Relaxed structures from a DFT study of interstitial N at the Σ9 (221)[1-10] symmetric tilt grain boundary in CsCl-type RuAl

They can include metastable forms and reference structures, such as a clean host or a free molecule. Learned potentials proposed many of the starting structures, and made any amorphous part.

A slab (Al72NRu72, net moment 3.8 μB), relaxed in r2SCAN with the first 21 atoms held:
145
Lattice="6.328 6.328 0 -6.328 6.328 0 0 0 36.23" pbc="T T F"
Al -2.109 6.254 15.664
Al 2.109 6.254 15.664
Al 0 12.582 15.664
Ru -4.219 7.867 16.067
Ru 0 7.867 16.067
Ru 4.219 7.867 16.067
Ru -2.109 4.2 17.331
Ru 2.109 4.2 17.331
Al -4.219 5.71 17.33
Al 0 5.71 17.33
Al 4.219 5.71 17.33
Ru 0 10.528 17.331
Al 0 2.807 17.37
Al -2.109 9.135 17.37
Al 2.109 9.135 17.37
Ru -4.219 7.859 18.601
Ru 0 7.859 18.601
Ru 4.219 7.859 18.601
Al -2.109 6.256 18.995
Al 2.109 6.256 18.995
Al 0 12.584 18.995
N 2.109 4.703 6.217
Ru 0.227 4.948 6.333
Ru 3.991 4.949 6.333
Ru -4.219 5.034 6.501
Al -1.99 6.393 6.788
Al 6.208 6.395 6.789
Al 2.109 6.596 6.823
Ru -4.219 7.609 7.263
Ru 0.01 7.758 7.269
Ru 4.207 7.76 7.27
Al -0.041 2.786 7.761
Al -2.069 9.114 7.761
Al 2.107 9.091 7.813
Ru 2.109 4.096 8.146
Ru -2.172 4.23 8.058
Ru 0.059 10.559 8.058
Al -0.001 5.617 8.747
Al 4.217 5.617 8.747
Al -4.22 5.651 8.893
Ru -0.017 0.691 9.258
Ru -2.094 7.019 9.258
Ru 2.108 7.01 9.295
Al -2.109 2.124 9.736
Al -0.002 8.452 9.736
Al -4.219 8.396 9.757
Ru 0.011 3.5 10.196
Ru -2.122 9.828 10.196
Ru 2.109 9.824 10.233
Al -2.103 4.882 10.665
Al 2.109 4.882 10.698
Al -0.007 11.21 10.666
Ru -0.002 6.323 11.194
Ru 4.22 6.323 11.194
Ru -4.219 6.314 11.255
Al -0.004 1.435 11.766
Al -2.106 7.763 11.765
Al 2.109 7.757 11.785
Ru -2.108 2.813 12.235
Ru 2.109 2.807 12.237
Ru -0.002 9.141 12.235
Al -0.001 4.187 12.679
Al -2.11 10.515 12.679
Al 2.109 10.503 12.701
Ru -2.109 5.632 13.164
Ru 2.108 5.628 13.173
Ru -0.002 11.959 13.165
Al -0.001 7.003 13.636
Al 4.219 7.003 13.636
Al -4.219 7.012 13.661
Ru -0.006 2.109 14.399
Ru -2.102 8.437 14.399
Ru 2.11 8.432 14.402
Al -2.11 3.614 14.675
Al 2.11 3.609 14.676
Al 0.002 9.942 14.676
Ru -4.218 4.896 15.144
Ru 0 4.897 15.138
Ru 4.218 4.896 15.138
Ru -4.219 4.89 19.518
Ru 0 4.89 19.518
Ru 4.219 4.89 19.518
Al -2.109 3.608 19.982
Al 2.109 3.607 19.982
Al 0 9.935 19.982
Ru 0 2.097 20.279
Ru -2.109 8.425 20.279
Ru 2.109 8.425 20.279
Al -4.219 6.988 21.029
Al 0 6.988 21.03
Al 4.218 6.988 21.03
Ru -2.11 5.624 21.489
Ru 2.109 5.624 21.489
Ru -0.001 11.952 21.489
Al 0 4.188 21.975
Al -2.11 10.516 21.975
Al 2.109 10.516 21.976
Ru -2.109 2.798 22.42
Ru 2.109 2.798 22.42
Ru 0 9.126 22.42
Al 0 1.427 22.899
Al -2.109 7.755 22.899
Al 2.109 7.755 22.899
Ru -4.219 6.322 23.477
Ru -0.001 6.322 23.477
Ru 4.218 6.322 23.477
Al -2.109 4.882 23.955
Al 2.109 4.882 23.955
Al 0 11.21 23.955
Ru 0 3.507 24.444
Ru -2.109 9.835 24.444
Ru 2.109 9.835 24.444
Al -2.109 2.123 24.914
Al 2.11 2.123 24.914
Al 0 8.45 24.914
Ru 0.001 0.68 25.411
Ru -2.109 7.008 25.411
Ru 2.11 7.008 25.411
Al -4.218 5.586 25.973
Al 0 5.586 25.973
Al 4.219 5.586 25.973
Ru -2.109 4.217 26.448
Ru 2.109 4.217 26.448
Ru 0 10.545 26.448
Al 0 2.788 26.904
Al -2.109 9.116 26.904
Al 2.109 9.116 26.904
Ru -4.219 7.711 27.359
Ru 0 7.711 27.359
Ru 4.219 7.711 27.359
Al 0 0 27.902
Al -2.11 6.328 27.902
Al 2.109 6.328 27.902
Ru -4.219 4.895 28.494
Ru 0 4.895 28.494
Ru 4.218 4.895 28.494
Al -2.109 3.473 28.871
Al 2.109 3.473 28.871
Al 0 9.801 28.871
Ru 0 2.109 29.372
Ru -2.109 8.437 29.372
Ru 2.11 8.437 29.372
Al -4.219 7.091 29.735
Al 0 7.091 29.735
Al 4.218 7.091 29.735

A slab (Al72NRu72, net moment 4.7 μB), relaxed in r2SCAN with the first 21 atoms held:
145
Lattice="6.328 6.328 0 -6.328 6.328 0 0 0 36.23" pbc="T T F"
Al -2.109 6.254 15.664
Al 2.109 6.254 15.664
Al 0 12.582 15.664
Ru -4.219 7.867 16.067
Ru 0 7.867 16.067
Ru 4.219 7.867 16.067
Ru -2.109 4.2 17.331
Ru 2.109 4.2 17.331
Al -4.219 5.71 17.33
Al 0 5.71 17.33
Al 4.219 5.71 17.33
Ru 0 10.528 17.331
Al 0 2.807 17.37
Al -2.109 9.135 17.37
Al 2.109 9.135 17.37
Ru -4.219 7.859 18.601
Ru 0 7.859 18.601
Ru 4.219 7.859 18.601
Al -2.109 6.256 18.995
Al 2.109 6.256 18.995
Al 0 12.584 18.995
Ru 4.044 4.755 6.362
Ru -0.024 5.032 6.463
Ru -4.239 5.071 6.473
N 2.901 3.218 6.608
Al -2.113 6.447 6.793
Al 2.208 6.402 6.8
Al 6.219 6.373 6.761
Ru 0.066 7.632 7.244
Ru -4.178 7.838 7.157
Ru 4.216 7.736 7.252
Al -0.077 2.737 7.806
Al -1.916 9.061 7.841
Al 2.113 9.076 7.768
Ru -2.132 4.24 8.037
Ru 2.003 4.189 8.105
Ru 0.064 10.53 8.091
Al 4.233 5.607 8.735
Al -4.222 5.644 8.841
Al -0.038 5.646 8.855
Ru 0.002 0.689 9.244
Ru -2.125 7.033 9.254
Ru 2.114 6.979 9.267
Al 2.099 2.111 9.748
Al 0.022 8.437 9.747
Al 4.21 8.441 9.73
Ru -0.005 3.497 10.21
Ru -2.115 9.833 10.21
Ru 2.12 9.82 10.21
Al -2.113 4.885 10.675
Al 2.105 4.881 10.709
Al 0.008 11.21 10.664
Ru -4.217 6.331 11.224
Ru -0.007 6.327 11.234
Ru 4.222 6.315 11.186
Al -0.002 1.428 11.766
Al -2.11 7.763 11.771
Al 2.111 7.756 11.767
Ru -2.111 2.811 12.231
Ru 2.109 2.809 12.236
Ru 0 9.143 12.231
Al -0.003 4.184 12.688
Al -2.112 10.521 12.688
Al 2.108 10.514 12.682
Ru -2.114 5.631 13.172
Ru 2.105 5.635 13.175
Ru -0.002 11.959 13.167
Al -4.22 7.006 13.65
Al -0.005 7.011 13.649
Al 4.217 7.003 13.63
Ru -0.004 2.107 14.4
Ru -2.11 8.438 14.402
Ru 2.11 8.437 14.403
Al -2.109 3.612 14.674
Al 2.108 3.613 14.677
Al -0.001 9.941 14.673
Ru -4.22 4.893 15.141
Ru 0 4.896 15.141
Ru 4.218 4.898 15.14
Ru -4.218 4.89 19.518
Ru 0 4.89 19.518
Ru 4.219 4.89 19.518
Al -2.109 3.607 19.982
Al 2.109 3.607 19.982
Al 0 9.935 19.982
Ru 0 2.097 20.279
Ru -2.11 8.425 20.279
Ru 2.109 8.425 20.278
Al -4.219 6.988 21.029
Al 0 6.988 21.029
Al 4.218 6.988 21.03
Ru -2.11 5.624 21.489
Ru 2.109 5.624 21.489
Ru -0.001 11.952 21.489
Al 0 4.188 21.976
Al -2.11 10.516 21.975
Al 2.109 10.516 21.976
Ru -2.109 2.798 22.42
Ru 2.109 2.798 22.42
Ru 0 9.126 22.42
Al 0 1.427 22.899
Al -2.11 7.755 22.899
Al 2.109 7.755 22.899
Ru -4.219 6.322 23.477
Ru -0.001 6.322 23.477
Ru 4.218 6.322 23.477
Al -2.11 4.882 23.955
Al 2.109 4.882 23.955
Al 0 11.21 23.955
Ru 0 3.507 24.444
Ru -2.109 9.835 24.443
Ru 2.109 9.835 24.444
Al -2.109 2.123 24.914
Al 2.109 2.123 24.914
Al 0 8.45 24.914
Ru 0 0.68 25.411
Ru -2.109 7.008 25.411
Ru 2.11 7.008 25.411
Al -4.219 5.586 25.973
Al 0 5.586 25.973
Al 4.219 5.586 25.973
Ru -2.11 4.217 26.448
Ru 2.109 4.217 26.448
Ru 0 10.545 26.448
Al 0 2.788 26.904
Al -2.11 9.116 26.904
Al 2.109 9.116 26.904
Ru -4.219 7.711 27.359
Ru 0 7.711 27.359
Ru 4.218 7.711 27.359
Al -0.001 0 27.902
Al -2.11 6.328 27.902
Al 2.109 6.328 27.902
Ru -4.22 4.895 28.494
Ru -0.001 4.895 28.494
Ru 4.218 4.895 28.494
Al -2.11 3.473 28.871
Al 2.109 3.473 28.871
Al 0 9.801 28.87
Ru 0 2.109 29.372
Ru -2.109 8.437 29.372
Ru 2.109 8.437 29.372
Al -4.219 7.091 29.735
Al -0.001 7.091 29.735
Al 4.218 7.091 29.735

A slab (Al72NRu72, net moment 5.1 μB), relaxed in r2SCAN with the first 21 atoms held:
145
Lattice="6.328 6.328 0 -6.328 6.328 0 0 0 36.23" pbc="T T F"
Al -2.109 6.254 15.664
Al 2.109 6.254 15.664
Al 0 12.582 15.664
Ru -4.219 7.867 16.067
Ru 0 7.867 16.067
Ru 4.219 7.867 16.067
Ru -2.109 4.2 17.331
Ru 2.109 4.2 17.331
Al -4.219 5.71 17.33
Al 0 5.71 17.33
Al 4.219 5.71 17.33
Ru 0 10.528 17.331
Al 0 2.807 17.37
Al -2.109 9.135 17.37
Al 2.109 9.135 17.37
Ru -4.219 7.859 18.601
Ru 0 7.859 18.601
Ru 4.219 7.859 18.601
Al -2.109 6.256 18.995
Al 2.109 6.256 18.995
Al 0 12.584 18.995
N -3.581 6.627 5.781
Ru -4.287 5.055 6.336
Ru 0.19 4.902 6.421
Ru 4.12 4.947 6.459
Al -1.917 6.314 6.79
Al 2.107 6.479 6.786
Al 6.231 6.357 6.856
Ru -4.216 7.71 7.175
Ru 0.043 7.75 7.264
Ru 4.197 7.711 7.276
Al -0.055 2.746 7.765
Al -2.067 9.076 7.791
Al 2.117 9.11 7.799
Ru 2.11 4.185 8.036
Ru -2.125 4.169 8.101
Ru 0.006 10.529 8.107
Al -4.211 5.599 8.789
Al -0.021 5.642 8.786
Al 4.225 5.645 8.821
Ru -2.137 7.019 9.229
Ru 0.029 0.697 9.26
Ru 2.105 7.01 9.279
Al -0.011 8.44 9.738
Al -2.106 2.109 9.751
Al 2.115 2.127 9.778
Ru 0.004 3.505 10.2
Ru -2.116 9.831 10.219
Ru 2.105 9.821 10.228
Al -2.111 4.882 10.659
Al 2.106 4.885 10.68
Al 0.004 11.209 10.682
Ru -4.219 6.319 11.21
Ru -0.008 6.324 11.207
Ru 4.221 6.322 11.222
Al 0 1.437 11.771
Al -2.113 7.757 11.759
Al 2.109 7.758 11.776
Ru -2.108 2.815 12.237
Ru 2.108 2.814 12.242
Ru -0.006 9.136 12.236
Al 0 4.189 12.681
Al -2.11 10.514 12.693
Al 2.107 10.512 12.689
Ru -2.112 5.63 13.165
Ru 2.107 5.633 13.169
Ru 0.001 11.96 13.17
Al -4.218 7.005 13.642
Al -0.002 7.003 13.641
Al 4.22 7.008 13.645
Ru 0.004 2.111 14.401
Ru -2.108 8.434 14.399
Ru 2.109 8.437 14.403
Al -2.108 3.613 14.677
Al 2.112 3.615 14.679
Al -0.001 9.941 14.675
Ru -4.218 4.896 15.142
Ru 0.001 4.897 15.139
Ru 4.22 4.898 15.142
Ru -4.219 4.89 19.518
Ru 0 4.89 19.518
Ru 4.218 4.89 19.518
Al -2.11 3.607 19.982
Al 2.109 3.607 19.982
Al 0 9.935 19.982
Ru -0.001 2.097 20.279
Ru -2.11 8.425 20.279
Ru 2.109 8.425 20.278
Al -4.22 6.988 21.029
Al -0.001 6.988 21.029
Al 4.218 6.988 21.029
Ru -2.111 5.624 21.489
Ru 2.108 5.624 21.489
Ru -0.001 11.952 21.489
Al -0.001 4.188 21.975
Al -2.11 10.516 21.975
Al 2.108 10.516 21.975
Ru -2.11 2.798 22.42
Ru 2.108 2.798 22.42
Ru -0.001 9.126 22.42
Al -0.001 1.427 22.899
Al -2.11 7.755 22.899
Al 2.108 7.755 22.899
Ru -4.22 6.321 23.477
Ru -0.001 6.321 23.477
Ru 4.218 6.321 23.477
Al -2.11 4.882 23.955
Al 2.108 4.882 23.955
Al -0.001 11.21 23.955
Ru -0.001 3.507 24.443
Ru -2.11 9.834 24.443
Ru 2.109 9.835 24.443
Al -2.11 2.122 24.914
Al 2.109 2.122 24.914
Al 0 8.45 24.914
Ru 0 0.68 25.411
Ru -2.109 7.008 25.411
Ru 2.109 7.008 25.411
Al -4.219 5.586 25.973
Al 0 5.586 25.973
Al 4.218 5.586 25.973
Ru -2.11 4.217 26.448
Ru 2.108 4.216 26.448
Ru -0.001 10.544 26.448
Al -0.001 2.788 26.904
Al -2.11 9.115 26.904
Al 2.108 9.116 26.904
Ru -4.22 7.711 27.359
Ru -0.001 7.711 27.359
Ru 4.218 7.711 27.359
Al -0.001 0 27.902
Al -2.111 6.328 27.902
Al 2.108 6.328 27.902
Ru -4.22 4.895 28.494
Ru -0.001 4.895 28.494
Ru 4.217 4.894 28.494
Al -2.11 3.473 28.87
Al 2.108 3.473 28.87
Al -0.001 9.801 28.87
Ru -0.001 2.109 29.372
Ru -2.11 8.437 29.372
Ru 2.109 8.437 29.372
Al -4.22 7.091 29.735
Al -0.001 7.091 29.735
Al 4.217 7.091 29.735
